Relaxed surfaces of In2AgNaS4 (Imma)

Miller indices refer to the conventional cell with roughly a = 7.7 Å, b = 7.7 Å, c = 10.9 Å. A slab's termination, or an adsorbate's site, needn't be the most stable one. Unless it was free, the lattice is the bulk crystal's, which may come from another functional.

A (001) slab (8 Ag, 16 In, 8 Na and 32 S atoms), relaxed in r2SCAN with the first 32 atoms held:
64
Lattice="7.7368 0 0 0 15.4093 0 0 0 23.0938" pbc="T T F"
S 5.803 2.023 10.063
S 5.803 5.682 10.063
S 5.803 9.727 10.063
S 5.803 13.386 10.063
Ag 0 0 10.155
Ag 3.868 0 10.155
S 1.934 2.023 10.247
In 0 3.852 10.155
In 3.868 3.852 10.155
S 1.934 5.682 10.247
Ag 0 7.705 10.155
Ag 3.868 7.705 10.155
S 1.934 9.727 10.247
In 0 11.557 10.155
In 3.868 11.557 10.155
S 1.934 13.386 10.247
S 0.125 3.852 12.847
S 3.743 3.852 12.847
S 0.125 11.557 12.847
S 3.743 11.557 12.847
S 0.125 0 12.9
S 3.743 0 12.9
In 1.934 1.926 12.874
Na 5.803 1.926 12.874
In 1.934 5.778 12.874
Na 5.803 5.778 12.874
S 0.125 7.705 12.9
S 3.743 7.705 12.9
In 1.934 9.631 12.874
Na 5.803 9.631 12.874
In 1.934 13.483 12.874
Na 5.803 13.483 12.874
S 7.542 -0.001 7.307
S 4.058 7.707 7.32
S 7.542 7.706 7.307
Na 1.932 9.571 7.345
Na 1.932 13.543 7.345
S 4.058 15.407 7.32
Na 1.933 1.867 7.357
S 4.034 3.852 7.415
S 7.571 3.852 7.416
Na 1.933 5.838 7.357
S 4.033 11.557 7.417
S 7.57 11.557 7.415
In 5.802 1.88 7.563
In 5.802 5.825 7.563
In 5.802 9.584 7.559
In 5.802 13.53 7.559
Ag 6.655 11.557 15.109
In 3.91 7.802 15.463
In 7.67 7.791 15.476
S 2.04 9.554 15.535
S 2.04 13.56 15.535
In 3.91 15.312 15.463
In 7.67 15.323 15.476
S 1.856 1.579 15.615
S 1.856 6.125 15.615
Ag 3.759 11.557 15.573
Ag 5.683 3.852 15.663
S 5.747 1.543 15.95
S 5.747 6.162 15.95
Ag 1.479 3.852 15.995
S 5.847 9.448 16.001
S 5.847 13.666 16.001

A (110) slab (4 Ag, 8 In, 4 Na and 16 S atoms), relaxed in r2SCAN with the first 16 atoms held:
32
Lattice="7.7048 0 0 0.0319 7.7047 0 0 0 23.1856" pbc="T T F"
S 5.814 1.992 10.14
In 3.852 3.836 10.228
In 7.705 3.836 10.228
S 5.803 5.649 10.159
Na 3.868 7.689 10.228
Ag 7.721 7.689 10.228
S 1.902 2.023 10.296
S 1.89 5.681 10.316
S 3.731 3.845 12.889
S 0.074 3.872 12.869
In 1.91 1.902 12.958
Na 5.762 1.902 12.958
In 1.926 5.754 12.958
Ag 5.778 5.754 12.958
S 3.778 7.637 13.046
S 0.121 7.664 13.026
S 7.401 7.551 7.233
S 3.872 0.283 7.257
Na 1.846 5.781 7.321
S 0.072 3.54 7.543
S 4.087 3.976 7.469
Ag 1.856 1.754 7.57
In 5.82 1.906 7.607
In 5.55 5.99 7.641
In 7.454 0.213 15.545
Ag 4.001 3.89 15.615
S 2.222 5.681 15.643
In 3.864 7.631 15.579
S 1.77 1.668 15.716
S 5.464 1.867 15.929
Na 7.678 3.916 15.865
S 5.917 6.073 15.953

A (121) slab (16 Ag, 32 In, 16 Na and 64 S atoms), relaxed in r2SCAN with the first 40 atoms held:
128
Lattice="13.3265 0 0 4.4178 14.7627 0 0 0 28.054" pbc="T T F"
S 4.467 4.691 12.306
S 6.676 12.072 12.306
S 3.472 1.031 12.435
S 5.68 8.412 12.435
S 9.985 0.94 12.49
S 11.13 4.822 12.52
S 12.194 8.322 12.49
S 13.339 12.204 12.52
Ag 2.227 3.405 13.245
Ag 8.89 3.405 13.245
Na 3.332 7.096 13.245
In 9.995 7.096 13.245
Ag 4.436 10.786 13.245
Ag 11.099 10.786 13.245
Na 5.541 14.477 13.245
In 12.204 14.477 13.245
S 6.651 1.988 13.97
S 7.796 5.87 13.999
S 8.859 9.369 13.97
S 10.005 13.251 13.999
S 14.309 5.779 14.055
S 16.518 13.161 14.055
S 13.314 2.119 14.183
S 15.523 9.5 14.183
In 4.454 0.728 14.892
In 11.118 0.728 14.892
Na 5.559 4.419 14.892
In 12.222 4.419 14.892
In 6.663 8.109 14.892
In 13.327 8.109 14.892
Na 7.768 11.8 14.892
In 14.431 11.8 14.892
S 11.13 6.718 15.601
S 13.339 14.1 15.601
S 10.135 3.058 15.729
S 12.344 10.44 15.729
S 3.322 2.968 15.785
S 4.467 6.85 15.814
S 5.531 10.349 15.785
S 6.676 14.231 15.814
S 7.173 2.168 6.982
S 9.592 9.793 7.001
Na 4.418 0.988 7.326
S 2.065 5.485 7.514
S 4.301 12.842 7.543
S 1.366 1.547 7.579
Na 7.646 7.977 8.036
S 13.95 9.984 8.086
In 13.75 3.726 8.325
In 12.518 0.439 8.374
In 14.409 7.572 8.48
Ag 10.854 8.46 8.535
In 15.643 11.721 8.487
S 11.481 2.751 8.552
In 6.483 3.773 8.585
In 8.654 11.254 8.609
Ag 8.11 0.715 8.717
S 5.68 6.138 9.02
S 7.84 13.553 9.095
S 14.51 13.906 9.12
S 12.235 6.59 9.175
S 6.434 10.112 9.306
S 4.293 2.774 9.378
Na 10.074 4.856 9.85
In 3.388 5.117 9.906
Na 12.243 12.306 9.874
In 5.549 12.491 9.924
Ag 2.191 1.322 10.081
Ag 4.395 8.859 10.137
S 2.401 7.44 10.612
S 7.705 3.727 10.834
S 14.447 4.045 10.808
S 8.802 7.413 10.821
S 9.892 11.098 10.826
S 16.621 11.308 10.789
S 4.412 14.71 10.756
S 6.641 0.045 10.859
Na 12.15 2.416 11.453
Na 14.398 9.771 11.541
In 5.572 2.343 11.63
In 6.708 6.052 11.555
In 13.15 6.123 11.583
In 7.764 9.72 11.627
In 8.934 13.438 11.619
In 15.471 13.542 11.639
Ag 2.57 5.305 15.847
Na 7.793 1.862 16.491
In 1.121 1.669 16.559
In 3.347 9.09 16.597
Na 9.982 9.12 16.616
Ag 4.432 12.826 16.647
Ag 8.95 5.438 16.667
S 12.202 0.485 17.187
S 7.593 7.766 17.293
S 15.549 11.321 17.313
S 5.419 0.439 17.357
S 13.43 4.058 17.358
S 14.343 7.949 17.446
S 8.677 11.399 17.544
S 6.548 4.067 17.614
Ag 11.863 13.739 17.618
In 13.278 10.234 18.039
In 4.337 2.816 18.132
In 6.522 10.129 18.075
In 11.437 2.725 18.285
Na 11.956 6.563 18.274
In 7.773 13.793 18.33
Ag 1.804 5.849 18.448
In 5.594 6.456 18.518
S 2.372 1.367 18.927
S 10.07 4.712 18.985
S 4.55 8.81 18.994
S 5.644 12.505 19.037
S 11.034 9.071 19.405
S 12.654 12.239 19.421
S 3.72 4.889 19.501
In 10.267 11.435 19.559
Ag 9.077 7.558 19.682
Ag 4.381 14.544 19.687
Na 3.428 11.193 19.788
In 7.823 4.078 19.873
Ag 6.15 0.326 20.381
Na 1.026 3.183 20.382
Na 9.692 0.284 20.52
S 12.024 1.693 20.505
S 7.12 6.336 20.583
S 9.009 13.267 20.588
S 7.69 1.988 21.026

A (103) slab (16 Ag, 32 In, 16 Na and 64 S atoms), relaxed in r2SCAN with the first 40 atoms held:
128
Lattice="13.3449 0 0 -4.4855 14.8092 0 0 0 27.9567" pbc="T T F"
S 1.126 2.362 12.247
S -1.116 9.767 12.247
S 7.8 2.232 12.396
S 0.08 6.087 12.413
S 6.606 6.173 12.396
S 5.557 9.636 12.396
S -2.163 13.492 12.413
S 4.363 13.578 12.396
Na 5.524 3.694 13.191
Ag 12.196 3.694 13.191
In 4.402 7.396 13.191
Ag 11.075 7.396 13.191
Na 3.281 11.099 13.191
Ag 9.953 11.099 13.191
In 2.16 14.801 13.191
Ag 8.832 14.801 13.191
S 4.442 1.215 13.987
S 10.968 1.301 13.969
S 3.248 5.156 13.987
S 2.199 8.619 13.987
S 8.725 8.706 13.969
S 1.005 12.561 13.987
S 9.921 5.026 14.136
S 7.678 12.431 14.136
Na 2.188 2.684 14.831
In 8.86 2.684 14.831
In 1.066 6.386 14.831
In 7.739 6.386 14.831
Na -0.055 10.088 14.831
In 6.617 10.088 14.831
In -1.177 13.79 14.831
In 5.496 13.79 14.831
S 7.799 0.341 15.527
S 5.556 7.746 15.527
S 1.127 0.211 15.675
S 6.752 4.066 15.693
S -0.067 4.153 15.675
S -1.115 7.615 15.675
S 4.51 11.471 15.693
S -2.309 11.557 15.675
S 1.625 12.265 6.945
S 4.153 4.661 6.983
Na -1.191 13.451 7.216
S 9.896 5.033 7.332
S 9.174 12.813 7.351
S 12.056 1.629 7.5
S 9.926 9.102 7.516
Na 2.247 6.543 8.046
In 7.236 14.07 8.188
In 8.139 10.722 8.277
S 5.897 11.959 8.252
In 10.065 2.847 8.415
Ag 5.369 6.104 8.439
In 8.918 6.995 8.413
In 0.843 10.654 8.513
In 3.172 3.178 8.555
Ag 2.28 13.863 8.68
S 2.261 0.877 9.012
S 6.752 7.968 9.042
S 0.058 8.289 8.975
S 8.565 1.001 9.098
S 1.018 4.325 9.259
S -1.268 11.716 9.327
Na -1.32 5.721 9.547
Ag 4.034 11.656 9.717
In -0.014 2.04 9.873
In -2.269 9.43 9.904
Ag 6.535 2.127 9.975
Na -3.41 13.193 10.022
S 4.426 3.228 10.728
S 11.064 3.225 10.744
S 9.98 7.181 10.746
S 8.816 10.592 10.744
S 7.643 14.629 10.688
S 3.215 7.004 10.809
S 2.052 10.722 10.752
S 0.988 14.403 10.855
In 3.331 0.986 11.518
In 9.866 0.965 11.507
In 1.094 8.328 11.453
In 7.618 8.364 11.541
Na 6.61 12.108 11.524
Na 8.838 4.729 11.596
In 2.17 4.784 11.637
In -0.06 12.138 11.629
Na 10.01 9.114 16.339
Ag 3.148 9.231 16.259
Na 12.257 1.574 16.357
Ag 5.567 1.608 16.505
In 11.124 5.483 16.513
In 8.808 12.874 16.47
Ag 2.244 12.864 16.697
S 7.776 10.526 17.119
S 9.936 3.238 17.329
Ag 4.54 6.261 17.262
S -0.122 13.966 17.348
S 6.589 13.963 17.314
S 3.291 2.928 17.392
S 8.769 6.583 17.414
S 2.018 6.569 17.454
S 0.763 10.293 17.504
In 7.639 4.345 18.016
In 0.989 4.369 18
In -1.358 11.78 18.01
Na 8.877 0.433 18.16
In 5.615 11.593 18.233
S 4.363 9.274 18.49
In 2.326 0.867 18.577
Na 6.851 8.272 18.581
In 0.074 8.099 18.675
S -3.246 13.437 18.843
Ag 11.592 2.738 18.946
S -1.188 5.925 18.923
S 6.971 2.127 18.973
Ag 10.163 7.817 19.032
S 3.324 12.736 19.174
S 5.645 5.407 19.382
In 2.43 10.466 19.446
In 4.737 3.079 19.482
S 0.502 2.535 19.569
S -2.061 9.907 19.595
Na 1.257 14.511 19.815
Ag 8.893 10.291 19.908
Na 3.463 7.183 20.086
Ag 8.158 12.955 20.119
S 6.669 11.152 20.532
S 3.667 1.291 20.708
S 1.313 8.752 20.784
